Relaxed crystal structures

Na2CaSi (F-43m), relaxed in r2SCAN:
{"group": "F-43m", "cell": {"a": 7.294}, "sites": [["Si", "4a", 0, 0, 0], ["Ca", "4c", 0.25, 0.25, 0.25], ["Na", "4d", 0.75, 0.75, 0.75], ["Na", "4b", 0.5, 0.5, 0.5]]}

CaMgGaSiAs (P3m1), relaxed in r2SCAN:
{"group": "P3m1", "cell": {"a": 4.19, "c": 7.266}, "sites": [["Ca", "1a", 0, 0, 0], ["Si", "1b", "1/3", "2/3", 0.2686], ["Ga", "1c", "2/3", "1/3", 0.3656], ["Mg", "1b", "1/3", "2/3", 0.6342], ["As", "1c", "2/3", "1/3", 0.7569]]}

CaCdAlSiAs (P3m1), relaxed in r2SCAN:
{"group": "P3m1", "cell": {"a": 4.263, "c": 7.199}, "sites": [["Ca", "1a", 0, 0, 0], ["Si", "1b", "1/3", "2/3", 0.2621], ["Al", "1c", "2/3", "1/3", 0.3642], ["Cd", "1b", "1/3", "2/3", 0.6283], ["As", "1c", "2/3", "1/3", 0.7618]]}

CaMgInSiAs (P3m1), relaxed in r2SCAN:
{"group": "P3m1", "cell": {"a": 4.35, "c": 7.268}, "sites": [["Ca", "1a", 0, 0, 0], ["Si", "1b", "1/3", "2/3", 0.2548], ["In", "1c", "2/3", "1/3", 0.3638], ["Mg", "1b", "1/3", "2/3", 0.6384], ["As", "1c", "2/3", "1/3", 0.7589]]}

LiCa2InSi2 (Pnma), relaxed in r2SCAN:
{"group": "Pnma", "cell": {"a": 7.179, "b": 4.392, "c": 16.705}, "sites": [["Ca", "4c", 0.5049, 0.25, 0.2794], ["Ca", "4c", 0.1579, 0.25, 0.4379], ["Li", "4c", 0.5162, 0.25, 0.5672], ["In", "4c", 0.1617, 0.25, 0.6539], ["Si", "4c", 0.7289, 0.25, 0.4342], ["Si", "4c", 0.2818, 0.25, 0.8131]]}

CaMgInSiSb (P3m1), relaxed in r2SCANh:
{"group": "P3m1", "cell": {"a": 4.485, "c": 7.511}, "sites": [["Ca", "1a", 0, 0, 0], ["Si", "1b", "1/3", "2/3", 0.2423], ["In", "1c", "2/3", "1/3", 0.3452], ["Mg", "1b", "1/3", "2/3", 0.6111], ["Sb", "1c", "2/3", "1/3", 0.7505]]}

Ca3Mg3In3Si3SbAs2 (P31m), relaxed in r2SCANh:
{"group": "P31m", "cell": {"a": 7.607, "c": 7.37}, "sites": [["Ca", "3c", 0.6563, 0, 0], ["Si", "3c", 0.3343, 0, 0.2537], ["In", "1a", 0, 0, 0.3543], ["In", "2b", "1/3", "2/3", 0.3602], ["Mg", "3c", 0.3484, 0, 0.631], ["Sb", "1a", 0, 0, 0.759], ["As", "2b", "1/3", "2/3", 0.7561]]}

Ca3Mg3TlIn2Si3SbAs2 (P31m), relaxed in r2SCAN:
{"group": "P31m", "cell": {"a": 7.63, "c": 7.388}, "sites": [["Ca", "3c", 0.6566, 0, 0], ["Si", "3c", 0.3398, 0, 0.2543], ["Tl", "1a", 0, 0, 0.3421], ["In", "2b", "1/3", "2/3", 0.3652], ["Mg", "3c", 0.3468, 0, 0.6338], ["Sb", "1a", 0, 0, 0.7642], ["As", "2b", "1/3", "2/3", 0.7589]]}
